Relaxed structures: P42/nmc Zn3P2(100) on F-43m DyNiSb(110)

1 cell of Zn3P2(100) on 3 of DyNiSb(110), with [010] along [1-1-2]; the film is strained by −3.6% and −3.6% in the plane and +2.7% along its normal. The learned potential PET-MAD placed the film on the substrate, for up to three pairs of terminations. DFT then relaxed up to 6 Å on each side of the interface, with the rest of the substrate held and the rest of the film rigid, and the same atoms of each slab alone.

The interface (30 Dy, 30 Ni, 48 P, 30 Sb and 72 Zn atoms), relaxed in r2SCAN+rVV10:
210
Lattice="4.4503 6.2937 0 -8.9006 6.2937 0 0 0 60.48" pbc="T T F"
Dy -2.228 3.194 7.743
Dy 2.222 3.194 7.743
Sb -6.675 6.357 7.684
Sb -2.225 6.357 7.684
Sb 2.225 6.357 7.684
Dy -2.228 9.488 7.743
Ni -0.004 1.507 7.936
Ni -4.454 7.801 7.936
Ni -0.003 7.801 7.936
Sb -4.452 3.159 9.975
Sb -0.002 3.159 9.975
Ni -2.225 4.696 9.993
Ni 2.225 4.696 9.993
Dy -4.45 6.29 9.999
Dy 0 6.29 9.999
Sb -4.452 9.453 9.975
Ni -2.225 10.99 9.993
Dy -4.45 12.584 9.999
Ni 0 1.573 12.229
Dy -2.225 3.147 12.229
Dy 2.225 3.147 12.229
Sb -6.675 6.294 12.229
Sb -2.225 6.294 12.229
Sb 2.225 6.294 12.229
Ni -4.45 7.867 12.229
Ni 0 7.867 12.229
Dy -2.225 9.441 12.229
Dy 0 0 14.454
Sb -4.45 3.147 14.454
Sb 0 3.147 14.454
Ni -6.675 4.72 14.454
Ni -2.225 4.72 14.454
Ni 2.225 4.72 14.454
Dy -4.45 6.294 14.454
Dy 0 6.294 14.454
Sb -4.45 9.441 14.454
Ni 0 1.573 16.679
Dy -2.225 3.147 16.679
Dy 2.225 3.147 16.679
Sb -6.675 6.294 16.679
Sb -2.225 6.294 16.679
Sb 2.225 6.294 16.679
Ni -4.45 7.867 16.679
Ni 0 7.867 16.679
Dy -2.225 9.441 16.679
Dy 0 0 18.904
Sb -4.45 3.147 18.904
Sb 0 3.147 18.904
Ni -6.675 4.72 18.904
Ni -2.225 4.72 18.904
Ni 2.225 4.72 18.904
Dy -4.45 6.294 18.904
Dy 0 6.294 18.904
Sb -4.45 9.441 18.904
Ni 0 1.573 21.13
Dy -2.225 3.147 21.13
Dy 2.225 3.147 21.13
Sb -6.675 6.294 21.13
Sb -2.225 6.294 21.13
Sb 2.225 6.294 21.13
Ni -4.45 7.867 21.13
Ni 0 7.867 21.13
Dy -2.225 9.441 21.13
Sb -4.439 3.139 23.319
Sb 0.015 3.15 23.336
Ni -6.677 4.74 23.305
Ni -2.216 4.726 23.346
Dy -4.442 6.293 23.346
Sb -4.471 9.438 23.319
Ni 2.221 4.727 23.362
Dy 0.002 6.288 23.398
Dy 4.436 6.3 23.37
Dy -2.225 9.391 25.427
Ni 0.013 1.593 25.521
Dy -2.22 3.122 25.498
Ni -4.463 7.867 25.543
Dy 2.244 3.178 25.578
Sb -6.664 6.304 25.554
Sb -2.275 6.273 25.657
Sb 2.234 6.307 25.723
Ni -0.003 7.814 25.664
Sb -4.508 3.292 27.553
Ni -6.604 4.734 27.641
Sb -4.292 9.564 27.582
Sb -0.044 3.332 27.653
Ni -2.334 4.68 27.811
Dy 0.152 0.257 27.921
Ni 2.34 4.801 27.943
Dy -4.617 6.469 27.947
Dy -0.076 6.371 28.011
Zn -1.915 3.143 29.633
Zn -7.174 5.375 29.898
P -2.912 5.471 29.886
P -0.515 8.366 29.923
Zn 1.297 4.013 30.032
P 3.515 5.166 30.041
Zn -5.183 8.999 29.989
P -7.252 7.878 30.112
Zn -2.709 7.778 30.266
Zn -4.941 4.375 30.372
P -1.792 2.237 31.805
P 0.394 5.088 31.915
Zn 0.413 7.466 31.909
Zn -1.931 4.916 31.984
Zn 2.74 6.152 32.01
Zn 0.501 2.31 32.098
Zn -6.051 7.195 32.068
Zn -4.09 10.521 32.077
P -6.334 4.939 32.197
P -4.009 8.224 32.152
Zn -5.031 4.162 33.929
Zn -2.704 7.463 33.898
Zn -2.557 2.729 34.021
Zn 1.272 4.454 34.002
P 3.703 5.269 34.02
P -2.92 5.148 34.114
P -0.512 8.143 34.053
P -7.279 8.298 34.123
Zn -7.432 5.974 34.324
Zn -5.137 9.203 34.35
P -1.774 1.998 36.123
Zn 0.504 2.476 36.125
Zn -1.745 4.588 36.119
P 0.507 5.095 36.124
P -6.198 5.165 36.124
Zn -4.096 6.023 36.13
Zn 2.943 5.982 36.12
Zn 0.258 7.392 36.123
P -3.91 8.285 36.125
Zn -1.826 9.19 36.129
Zn -7.44 6.009 37.886
Zn -5.147 9.127 37.9
Zn -2.689 2.647 38.157
Zn 1.375 4.499 38.196
P -2.892 5.131 38.155
P -7.321 8.305 38.196
P -0.639 8.28 38.156
P -5.129 11.455 38.194
Zn -5.065 4.311 38.46
Zn -2.769 7.424 38.472
P -1.827 2.053 40.23
Zn 0.43 2.555 40.23
Zn -1.822 4.673 40.231
P -6.315 5.146 40.227
P 0.454 5.147 40.23
Zn 2.881 6.053 40.226
Zn -6.127 7.409 40.23
Zn 0.193 7.458 40.231
P -4.024 8.263 40.228
Zn -3.947 10.532 40.226
Zn -5.071 4.314 42.001
Zn -2.776 7.431 41.993
Zn -2.694 2.65 42.301
Zn 1.375 4.499 42.263
P -2.898 5.135 42.301
P -7.322 8.305 42.264
P -0.641 8.281 42.304
P -5.128 11.451 42.257
Zn -7.446 6.012 42.579
Zn -5.148 9.126 42.563
P -1.774 1.998 44.334
Zn 0.504 2.476 44.337
Zn -1.745 4.588 44.33
P 0.507 5.095 44.336
P -6.198 5.165 44.336
Zn -4.096 6.023 44.342
Zn 2.943 5.982 44.331
Zn 0.258 7.392 44.334
P -3.91 8.285 44.336
Zn -1.826 9.19 44.341
Zn -7.44 6.009 46.098
Zn -5.147 9.127 46.111
Zn -2.689 2.647 46.368
Zn 1.375 4.499 46.408
P -2.892 5.131 46.366
P -7.321 8.305 46.407
P -0.639 8.28 46.367
P -5.129 11.455 46.405
Zn -5.065 4.311 46.671
Zn -2.769 7.424 46.683
Zn 0.419 2.55 48.406
Zn -1.809 4.694 48.399
Zn 2.892 6.067 48.409
Zn -6.102 7.395 48.391
Zn 0.155 7.441 48.412
P -4.038 8.319 48.406
Zn -3.873 10.575 48.382
P -1.849 2.07 48.469
P -6.236 5.141 48.457
P 0.48 5.129 48.473
Zn -5.218 4.445 50.447
P -2.939 5.25 50.406
Zn -3.055 7.643 50.391
P -7.309 8.254 50.439
P -0.76 8.32 50.414
P -5.059 11.435 50.434
Zn -2.821 2.759 50.486
Zn 1.364 4.51 50.531
Zn -5.287 9.212 51.13
Zn -7.491 6.052 51.215
Zn 0.042 2.554 52.007
Zn -1.458 4.713 52.044
Zn 2.778 6.416 51.995
Zn 0.244 7.107 52.054
Zn -4.271 6.141 52.279
Zn -2.048 9.278 52.285
P -3.991 8.298 52.74
P -2.109 2.243 52.757
P 0.705 4.971 52.812
P -6.173 5.12 52.805

The strained slab of P42/nmc Zn3P2(100) alone (48 P and 72 Zn atoms), relaxed in r2SCAN+rVV10:
120
Lattice="4.4503 6.2937 0 -8.9006 6.2937 0 0 0 36" pbc="T T F"
P -2.931 5.029 6.464
P -7.244 8.446 6.537
P -0.531 8.398 6.462
P -5.215 11.318 6.539
Zn -2.737 2.715 6.724
Zn -5.044 9.043 6.819
Zn 1.436 4.46 6.875
Zn -7.934 6.367 7.003
Zn -2.344 7.151 7.008
Zn -4.991 4.291 7.165
P -1.67 1.951 8.637
Zn -1.984 4.711 8.594
Zn 0.091 7.612 8.59
P -3.807 8.174 8.644
Zn 0.522 2.651 8.718
P 0.336 5.242 8.73
P -6.371 5.255 8.701
Zn 2.83 5.943 8.716
Zn -6.019 7.514 8.77
Zn -3.944 10.48 8.765
Zn -5.125 4.375 10.528
Zn -2.65 7.357 10.508
Zn -2.582 2.594 10.691
Zn 1.328 4.53 10.719
P -5.129 11.423 10.749
P -2.9 5.078 10.781
P -7.294 8.334 10.752
P -0.578 8.335 10.784
Zn -7.448 6.024 11.043
Zn -5.139 9.127 11.088
P -1.762 1.997 12.809
Zn 0.516 2.475 12.812
Zn -1.733 4.588 12.806
P 0.519 5.094 12.811
P -6.186 5.164 12.811
Zn -4.084 6.022 12.817
Zn 2.954 5.981 12.807
Zn 0.269 7.391 12.81
P -3.899 8.285 12.812
Zn -1.815 9.189 12.816
Zn -7.429 6.009 14.573
Zn -5.136 9.126 14.586
Zn -2.678 2.646 14.844
P -2.881 5.131 14.841
P -0.628 8.279 14.843
Zn 1.387 4.498 14.883
P -7.309 8.305 14.883
P -5.117 11.454 14.88
Zn -5.053 4.311 15.146
Zn -2.758 7.424 15.159
P -1.815 2.052 16.917
Zn 0.441 2.555 16.917
Zn -1.81 4.673 16.917
P -6.303 5.145 16.914
P 0.466 5.146 16.917
Zn 2.892 6.052 16.913
Zn -6.115 7.408 16.916
Zn 0.205 7.457 16.917
P -4.012 8.263 16.914
Zn -3.935 10.532 16.913
Zn -5.059 4.313 18.688
Zn -2.765 7.43 18.68
Zn 1.386 4.499 18.95
P -5.116 11.45 18.944
Zn -2.682 2.649 18.988
P -2.887 5.134 18.988
P -7.31 8.305 18.95
P -0.629 8.281 18.99
Zn -5.137 9.125 19.249
Zn -7.434 6.011 19.265
P -1.762 1.997 21.021
Zn 0.516 2.475 21.023
Zn -1.733 4.588 21.017
P 0.519 5.094 21.022
P -6.186 5.164 21.022
Zn -4.084 6.022 21.028
Zn 2.954 5.981 21.018
Zn 0.269 7.391 21.021
P -3.899 8.285 21.023
Zn -1.815 9.189 21.027
Zn -7.429 6.009 22.784
Zn -5.136 9.126 22.798
Zn -2.678 2.646 23.055
Zn 1.387 4.498 23.094
P -2.881 5.131 23.053
P -7.309 8.305 23.094
P -0.628 8.279 23.054
P -5.117 11.454 23.092
Zn -5.053 4.311 23.358
Zn -2.758 7.424 23.37
Zn 0.431 2.55 25.093
Zn -1.798 4.693 25.086
P -6.225 5.141 25.144
Zn 2.904 6.067 25.096
Zn -6.09 7.394 25.078
Zn 0.167 7.44 25.099
P -4.027 8.318 25.093
Zn -3.861 10.575 25.069
P -1.837 2.07 25.156
P 0.491 5.128 25.16
Zn -5.206 4.444 27.133
P -2.928 5.249 27.093
Zn -3.044 7.643 27.077
P -7.297 8.253 27.126
P -0.748 8.32 27.1
P -5.047 11.434 27.121
Zn -2.81 2.758 27.172
Zn 1.376 4.509 27.218
Zn -5.276 9.211 27.817
Zn -7.48 6.051 27.902
Zn 0.053 2.553 28.694
Zn -1.446 4.713 28.731
Zn 2.79 6.415 28.681
Zn 0.255 7.107 28.741
Zn -4.26 6.141 28.966
Zn -2.036 9.278 28.972
P -2.097 2.242 29.444
P -3.98 8.297 29.427
P 0.717 4.97 29.499
P -6.161 5.12 29.491

The interface (30 Dy, 30 Ni, 48 P, 30 Sb and 72 Zn atoms), relaxed in r2SCAN+rVV10:
210
Lattice="4.4503 6.2937 0 -8.9006 6.2937 0 0 0 60.48" pbc="T T F"
Dy -2.228 3.194 7.75
Dy 2.222 3.194 7.75
Sb -6.675 6.357 7.691
Sb -2.225 6.357 7.691
Sb 2.225 6.357 7.691
Dy -2.228 9.488 7.75
Ni -0.004 1.507 7.942
Ni -4.454 7.801 7.942
Ni -0.003 7.801 7.942
Sb -4.452 3.159 9.982
Sb -0.002 3.159 9.982
Ni -2.225 4.696 9.999
Ni 2.225 4.696 9.999
Dy -4.45 6.29 10.005
Dy 0 6.29 10.005
Sb -4.452 9.453 9.982
Ni -2.225 10.99 9.999
Dy -4.45 12.584 10.005
Ni 0 1.573 12.235
Dy -2.225 3.147 12.235
Dy 2.225 3.147 12.235
Sb -6.675 6.294 12.235
Sb -2.225 6.294 12.235
Sb 2.225 6.294 12.235
Ni -4.45 7.867 12.235
Ni 0 7.867 12.235
Dy -2.225 9.441 12.235
Dy 0 0 14.461
Sb -4.45 3.147 14.461
Sb 0 3.147 14.461
Ni -6.675 4.72 14.461
Ni -2.225 4.72 14.461
Ni 2.225 4.72 14.461
Dy -4.45 6.294 14.461
Dy 0 6.294 14.461
Sb -4.45 9.441 14.461
Ni 0 1.573 16.686
Dy -2.225 3.147 16.686
Dy 2.225 3.147 16.686
Sb -6.675 6.294 16.686
Sb -2.225 6.294 16.686
Sb 2.225 6.294 16.686
Ni -4.45 7.867 16.686
Ni 0 7.867 16.686
Dy -2.225 9.441 16.686
Dy 0 0 18.911
Sb -4.45 3.147 18.911
Sb 0 3.147 18.911
Ni -6.675 4.72 18.911
Ni -2.225 4.72 18.911
Ni 2.225 4.72 18.911
Dy -4.45 6.294 18.911
Dy 0 6.294 18.911
Sb -4.45 9.441 18.911
Ni 0 1.573 21.136
Dy -2.225 3.147 21.136
Dy 2.225 3.147 21.136
Sb -6.675 6.294 21.136
Sb -2.225 6.294 21.136
Sb 2.225 6.294 21.136
Ni -4.45 7.867 21.136
Ni 0 7.867 21.136
Dy -2.225 9.441 21.136
Sb -4.425 3.148 23.345
Sb -0.038 3.145 23.347
Ni -6.666 4.726 23.335
Ni 2.225 4.739 23.314
Dy -8.882 6.295 23.341
Sb -4.44 9.43 23.322
Ni -2.23 4.713 23.391
Dy -4.453 6.283 23.388
Dy -0.016 6.295 23.384
Dy -6.677 9.38 25.441
Sb 2.284 6.286 25.539
Dy -2.201 9.411 25.486
Ni -0.026 1.573 25.56
Sb -6.731 6.277 25.641
Ni -4.456 7.813 25.633
Ni 0.015 7.891 25.553
Dy -2.248 3.174 25.659
Sb -2.25 6.29 25.708
Sb -4.448 9.583 27.49
Sb 0.159 3.259 27.609
Ni 2.344 4.67 27.721
Ni -2.349 11.028 27.721
Dy 0.213 6.425 27.781
Sb -0.216 9.541 27.829
Dy -0.251 0.237 28.019
Ni -2.181 4.829 27.979
Dy -4.555 6.339 28.012
P -7.325 5.423 29.808
P 2.007 7.839 29.926
Zn 1.558 5.248 30.024
P -0.992 5.365 29.975
P -4.883 8.346 29.955
Zn -3.047 3.925 30.109
Zn -5.033 10.673 30.051
Zn -0.446 2.94 30.206
Zn -7.078 7.695 30.202
Zn -0.37 8.027 30.231
Zn -6.227 4.486 31.659
Zn -3.717 7.391 31.711
P -3.96 5.053 32.046
Zn -1.582 5.896 32.139
Zn 2.432 7.381 32.127
P -1.655 8.447 32.131
P 0.489 1.977 32.173
P 2.63 4.943 32.173
Zn -4.141 12.226 32.38
Zn -6.256 8.991 32.602
Zn -3.047 4.223 34.133
P -0.652 5.188 34.146
Zn -5.151 5.872 34.131
P -2.839 11.408 34.124
Zn -0.335 2.866 34.206
Zn 1.647 5.557 34.233
Zn -0.569 7.797 34.181
P -4.952 8.134 34.235
P 1.714 8.212 34.168
Zn -2.928 9.154 34.193
Zn -6.257 9.12 35.948
Zn -3.963 12.237 35.956
P -3.906 5.1 36.211
Zn -1.508 5.758 36.217
P -1.711 8.245 36.218
P 0.508 1.976 36.258
P 2.765 5.122 36.255
Zn 2.561 7.607 36.256
Zn -3.885 7.425 36.517
Zn -1.588 10.539 36.533
Zn -0.391 2.865 38.289
Zn -3.075 4.275 38.286
P -0.64 5.162 38.29
Zn 1.612 5.669 38.285
Zn -7.207 7.361 38.295
Zn -0.637 7.781 38.291
P -5.123 8.265 38.291
P 1.641 8.259 38.288
Zn -4.937 10.528 38.296
P -2.835 11.386 38.29
Zn -3.886 7.424 40.065
Zn -1.593 10.541 40.052
P 0.506 1.978 40.322
P 2.759 5.126 40.32
Zn 2.556 7.61 40.323
P -3.904 5.096 40.359
Zn -1.508 5.758 40.362
P -1.713 8.245 40.362
Zn -6.264 9.126 40.638
Zn -3.969 12.239 40.625
Zn -0.326 2.799 42.396
Zn -3.014 4.204 42.392
P -7.169 5.112 42.393
P -0.587 5.11 42.396
Zn 1.689 5.584 42.396
Zn -5.087 6.018 42.392
Zn -0.563 7.702 42.396
P 1.694 8.204 42.396
P -5.009 8.287 42.393
Zn -2.907 9.142 42.395
Zn -6.257 9.12 44.159
Zn -3.963 12.237 44.167
P -3.906 5.1 44.422
Zn -1.508 5.758 44.429
P -1.711 8.245 44.429
P 0.508 1.976 44.469
P 2.765 5.122 44.467
Zn 2.561 7.607 44.467
Zn -3.885 7.425 44.728
Zn -1.588 10.539 44.744
Zn -0.391 2.865 46.5
Zn -3.075 4.275 46.497
P -0.64 5.162 46.501
Zn 1.612 5.669 46.496
Zn -7.207 7.361 46.506
Zn -0.637 7.781 46.502
P -5.123 8.265 46.502
P 1.641 8.259 46.5
Zn -4.937 10.528 46.507
P -2.835 11.386 46.501
Zn -3.897 7.432 48.231
Zn -1.562 10.517 48.258
P 0.455 1.905 48.515
P 2.789 5.182 48.511
P -3.89 5.137 48.553
Zn -1.455 5.729 48.583
Zn 2.457 7.66 48.618
P -1.741 8.211 48.556
Zn -6.397 9.207 48.814
Zn -3.885 12.162 48.768
Zn -5.066 6.068 50.51
Zn -3.005 9.016 50.514
Zn -2.951 4.293 50.571
P -0.438 4.998 50.557
Zn -0.63 7.604 50.574
P -2.634 11.277 50.596
Zn -0.219 2.639 50.691
Zn 1.864 5.533 50.682
P 1.545 8.303 50.675
P -5.239 8.384 50.678
Zn -4.023 12.254 52.118
Zn 2.184 3.119 52.321
Zn -1.092 10.179 52.292
Zn -1.543 5.79 52.411
Zn -4 7.513 52.47
Zn 2.597 7.534 52.596
P -3.807 5.234 52.717
P -1.794 8.1 52.728
P 0.392 1.849 52.81
P 2.817 5.226 52.802

The strained slab of P42/nmc Zn3P2(100) alone (48 P and 72 Zn atoms), relaxed in r2SCAN+rVV10:
120
Lattice="4.4503 6.2937 0 -8.9006 6.2937 0 0 0 36" pbc="T T F"
P -0.844 5.278 6.486
P 1.985 7.996 6.548
P -5.055 8.249 6.535
P -2.879 11.43 6.464
Zn -6.989 7.263 6.996
Zn -4.771 10.401 6.998
Zn -0.365 3.155 7.227
Zn -2.886 3.851 7.234
Zn 1.319 5.557 7.219
Zn -0.172 7.717 7.257
Zn -3.746 7.323 8.14
Zn -1.564 10.507 8.065
P -3.973 5.086 8.826
Zn -1.508 5.758 8.767
Zn 2.695 7.494 8.827
P -1.72 8.294 8.834
Zn -3.849 12.117 8.829
P 0.622 1.958 8.883
P 2.768 4.997 8.879
Zn -5.965 8.894 8.897
P -0.631 5.129 10.83
P 1.707 8.181 10.841
P -2.827 11.418 10.825
Zn -0.28 2.819 10.902
Zn -3.045 4.193 10.878
Zn 1.668 5.547 10.91
Zn -5.183 5.962 10.903
Zn -0.571 7.72 10.89
P -4.997 8.218 10.894
Zn -2.944 9.167 10.913
Zn -6.26 9.109 12.636
Zn -3.966 12.226 12.643
P 0.505 1.965 12.946
P -3.909 5.088 12.899
P 2.762 5.111 12.943
Zn -1.511 5.747 12.905
Zn 2.557 7.596 12.943
P -1.715 8.234 12.906
Zn -3.888 7.413 13.205
Zn -1.591 10.528 13.221
Zn -0.394 2.854 14.976
Zn -3.079 4.264 14.973
P -0.644 5.151 14.978
Zn 1.608 5.658 14.972
Zn -7.211 7.35 14.983
Zn -0.64 7.77 14.979
P 1.637 8.248 14.976
P -5.126 8.254 14.978
Zn -4.941 10.517 14.984
P -2.839 11.375 14.978
Zn -1.596 10.53 16.739
Zn -3.889 7.413 16.753
P 0.503 1.966 17.009
P -3.908 5.085 17.047
P 2.756 5.114 17.008
Zn -1.511 5.747 17.05
Zn 2.553 7.599 17.011
P -1.716 8.234 17.049
Zn -6.268 9.115 17.325
Zn -3.972 12.228 17.313
Zn -0.33 2.788 19.084
Zn -3.017 4.193 19.079
P -7.172 5.1 19.081
P -0.59 5.099 19.083
Zn 1.686 5.572 19.084
Zn -5.09 6.007 19.08
Zn -0.566 7.691 19.083
P 1.691 8.193 19.084
P -5.013 8.276 19.081
Zn -2.91 9.131 19.083
Zn -6.26 9.109 20.847
Zn -3.966 12.226 20.855
P -3.909 5.088 21.11
Zn -1.511 5.747 21.116
P -1.715 8.234 21.117
P 0.505 1.965 21.157
P 2.762 5.111 21.154
Zn 2.557 7.596 21.155
Zn -3.888 7.413 21.416
Zn -1.591 10.528 21.432
Zn -0.394 2.854 23.188
Zn -3.079 4.264 23.185
P -0.644 5.151 23.189
Zn 1.608 5.658 23.184
Zn -7.211 7.35 23.194
Zn -0.64 7.77 23.19
P 1.637 8.248 23.187
P -5.126 8.254 23.19
Zn -4.941 10.517 23.195
P -2.839 11.375 23.189
Zn -3.9 7.42 24.919
Zn -1.565 10.505 24.945
P 0.452 1.894 25.202
P -3.893 5.126 25.241
P 2.786 5.171 25.198
P -1.744 8.2 25.244
Zn -1.459 5.717 25.271
Zn 2.453 7.648 25.305
Zn -6.401 9.196 25.502
Zn -3.888 12.15 25.456
P -0.441 4.987 27.245
Zn -5.069 6.057 27.197
Zn -3.008 9.005 27.202
Zn -2.955 4.282 27.259
Zn -0.633 7.593 27.262
P -2.638 11.266 27.284
Zn -0.222 2.628 27.378
Zn 1.861 5.522 27.37
P 1.542 8.291 27.362
P -5.243 8.373 27.366
Zn -4.026 12.242 28.806
Zn 2.181 3.107 29.009
Zn -1.096 10.168 28.98
Zn -1.546 5.779 29.098
Zn -4.004 7.502 29.157
Zn 2.594 7.523 29.284
P -3.81 5.223 29.405
P -1.797 8.089 29.416
P 0.389 1.838 29.498
P 2.814 5.214 29.49

The interface (30 Dy, 30 Ni, 48 P, 30 Sb and 72 Zn atoms), relaxed in r2SCAN+rVV10:
210
Lattice="4.4503 6.2937 0 -8.9006 6.2937 0 0 0 60.48" pbc="T T F"
Sb -6.675 6.357 7.129
Sb -2.225 6.357 7.129
Sb 2.225 6.357 7.129
Dy -2.228 3.194 7.187
Dy 2.222 3.194 7.187
Dy -2.228 9.488 7.187
Ni -0.004 1.507 7.38
Ni -4.454 7.801 7.38
Ni -0.003 7.801 7.38
Sb -4.452 3.159 9.419
Sb -0.002 3.159 9.419
Ni -2.225 4.696 9.437
Ni 2.225 4.696 9.437
Dy -4.45 6.29 9.443
Dy 0 6.29 9.443
Sb -4.452 9.453 9.419
Ni -2.225 10.99 9.437
Dy -4.45 12.584 9.443
Ni 0 1.573 11.673
Dy -2.225 3.147 11.673
Dy 2.225 3.147 11.673
Sb -6.675 6.294 11.673
Sb -2.225 6.294 11.673
Sb 2.225 6.294 11.673
Ni -4.45 7.867 11.673
Ni 0 7.867 11.673
Dy -2.225 9.441 11.673
Dy 0 0 13.898
Sb -4.45 3.147 13.898
Sb 0 3.147 13.898
Ni -6.675 4.72 13.898
Ni -2.225 4.72 13.898
Ni 2.225 4.72 13.898
Dy -4.45 6.294 13.898
Dy 0 6.294 13.898
Sb -4.45 9.441 13.898
Ni 0 1.573 16.123
Dy -2.225 3.147 16.123
Dy 2.225 3.147 16.123
Sb -6.675 6.294 16.123
Sb -2.225 6.294 16.123
Sb 2.225 6.294 16.123
Ni -4.45 7.867 16.123
Ni 0 7.867 16.123
Dy -2.225 9.441 16.123
Dy 0 0 18.349
Sb -4.45 3.147 18.349
Sb 0 3.147 18.349
Ni -6.675 4.72 18.349
Ni -2.225 4.72 18.349
Ni 2.225 4.72 18.349
Dy -4.45 6.294 18.349
Dy 0 6.294 18.349
Sb -4.45 9.441 18.349
Ni 0 1.573 20.574
Dy -2.225 3.147 20.574
Dy 2.225 3.147 20.574
Sb -6.675 6.294 20.574
Sb -2.225 6.294 20.574
Sb 2.225 6.294 20.574
Ni -4.45 7.867 20.574
Ni 0 7.867 20.574
Dy -2.225 9.441 20.574
Sb 0 3.142 22.79
Ni -6.674 4.721 22.789
Ni -2.217 4.714 22.773
Ni 2.239 4.73 22.781
Dy -8.896 6.297 22.826
Dy -4.444 6.28 22.794
Dy 0.008 6.29 22.817
Sb -4.431 9.431 22.767
Sb -0.003 9.427 22.766
Dy -6.634 9.404 24.94
Dy -2.274 3.094 24.955
Sb -2.228 6.269 25.026
Ni -4.425 7.838 24.988
Dy -2.183 9.41 24.975
Ni 0.01 1.56 25.11
Sb -6.652 6.272 25.063
Sb 2.244 6.277 25.076
Ni -0.005 7.815 25.086
Sb -0.029 3.38 27.007
Ni -2.251 4.736 27.097
Ni 2.27 4.712 27.124
Sb -4.359 9.518 27.059
Sb -4.405 3.207 27.22
Ni -6.586 4.739 27.244
Dy -4.422 6.389 27.372
Dy -8.792 6.423 27.516
Dy -0.124 6.415 27.467
Zn -6.155 9.26 28.916
P 2.22 5.885 29.001
P -6.323 5.434 29.284
P 0.507 2.358 29.428
Zn -2.312 5.221 29.418
Zn -1.808 1.804 29.692
Zn -0.043 8.456 29.784
Zn 0.431 4.602 30.235
P -2.959 3.477 30.837
P -0.884 6.535 30.767
Zn 3.401 5.284 30.907
Zn -5.2 6.858 30.86
P -4.871 9.287 30.86
Zn -2.754 10.294 30.89
Zn -8.1 7.358 31.636
Zn -1.764 2.502 32.608
Zn 0.473 5.788 32.657
P 0.474 3.319 32.823
P 2.767 6.45 32.843
Zn -6.037 9.752 32.806
Zn -6.483 5.721 32.862
P -4.099 6.312 32.88
Zn -1.954 7.213 32.875
P -1.79 9.558 32.897
Zn -4.049 4.002 33.02
Zn 1.305 2.376 34.908
P -2.905 3.174 34.905
Zn -0.834 4.106 34.907
Zn 3.785 5.852 34.903
P -7.317 6.374 34.908
P -0.729 6.373 34.905
Zn 1.384 7.202 34.904
Zn -4.848 7.252 34.908
P -5.16 9.556 34.907
Zn -2.895 10.081 34.908
Zn -4.104 4.07 36.679
Zn -1.93 7.272 36.671
P 0.41 3.278 36.941
P 2.644 6.395 36.934
Zn -6.078 10.208 36.941
Zn -6.465 5.756 36.979
P -4.054 6.392 36.979
P -1.84 9.569 36.981
Zn 0.459 5.6 37.24
Zn -1.712 2.396 37.256
Zn 1.205 2.42 39.014
P -2.926 3.291 39.013
Zn -2.818 5.558 39.019
Zn 3.698 5.887 39.009
P -7.387 6.406 39.011
P -0.747 6.488 39.014
Zn -4.954 7.297 39.008
Zn -0.589 8.754 39.018
P -5.227 9.589 39.013
Zn -2.978 10.12 39.012
Zn -1.716 2.401 40.775
Zn 0.459 5.602 40.788
Zn -6.47 5.759 41.046
P -4.059 6.396 41.044
P -1.842 9.57 41.045
P 0.409 3.279 41.085
P 2.648 6.395 41.083
Zn -6.079 10.209 41.085
Zn -4.108 4.075 41.349
Zn -1.939 7.277 41.361
Zn 1.305 2.376 43.119
P -2.905 3.174 43.116
Zn -0.834 4.106 43.119
Zn 3.785 5.852 43.115
P -7.317 6.374 43.119
P -0.729 6.373 43.116
Zn 1.384 7.202 43.115
Zn -4.848 7.252 43.12
P -5.16 9.556 43.119
Zn -2.895 10.081 43.12
Zn -4.104 4.07 44.89
Zn -1.93 7.272 44.882
P 2.644 6.395 45.146
P 0.41 3.278 45.153
Zn -6.465 5.756 45.19
P -4.054 6.392 45.19
P -1.84 9.569 45.193
Zn -6.078 10.208 45.152
Zn -1.712 2.396 45.468
Zn 0.459 5.6 45.452
Zn 1.205 2.42 47.226
P -2.926 3.291 47.225
Zn -2.818 5.558 47.231
Zn 3.698 5.887 47.22
P -7.387 6.406 47.223
P -0.747 6.488 47.225
Zn -4.954 7.297 47.219
Zn -0.589 8.754 47.23
P -5.227 9.589 47.225
Zn -2.978 10.12 47.223
Zn 0.566 5.522 48.793
Zn -1.719 2.412 48.98
P 0.426 3.281 49.29
P -4.088 6.419 49.252
P 2.64 6.396 49.282
P -1.847 9.607 49.254
Zn -5.904 10.085 49.32
Zn -6.535 5.824 49.416
Zn -4.091 4.085 49.6
Zn -1.957 7.307 49.756
Zn -0.931 4.351 50.937
Zn 1.177 7.304 50.937
Zn 3.896 5.587 51.041
Zn 1.608 2.364 51.053
P -2.765 3.145 51.306
Zn -4.651 7.274 51.416
Zn -2.825 9.875 51.426
P -5.259 9.636 51.537
P -7.476 6.489 51.55
P -0.766 6.463 51.593
Zn -4.153 4.136 52.786
Zn -2.22 7.5 53.141
Zn -6.339 5.694 53.394
P -4.122 6.332 53.469
P -1.763 9.681 53.48
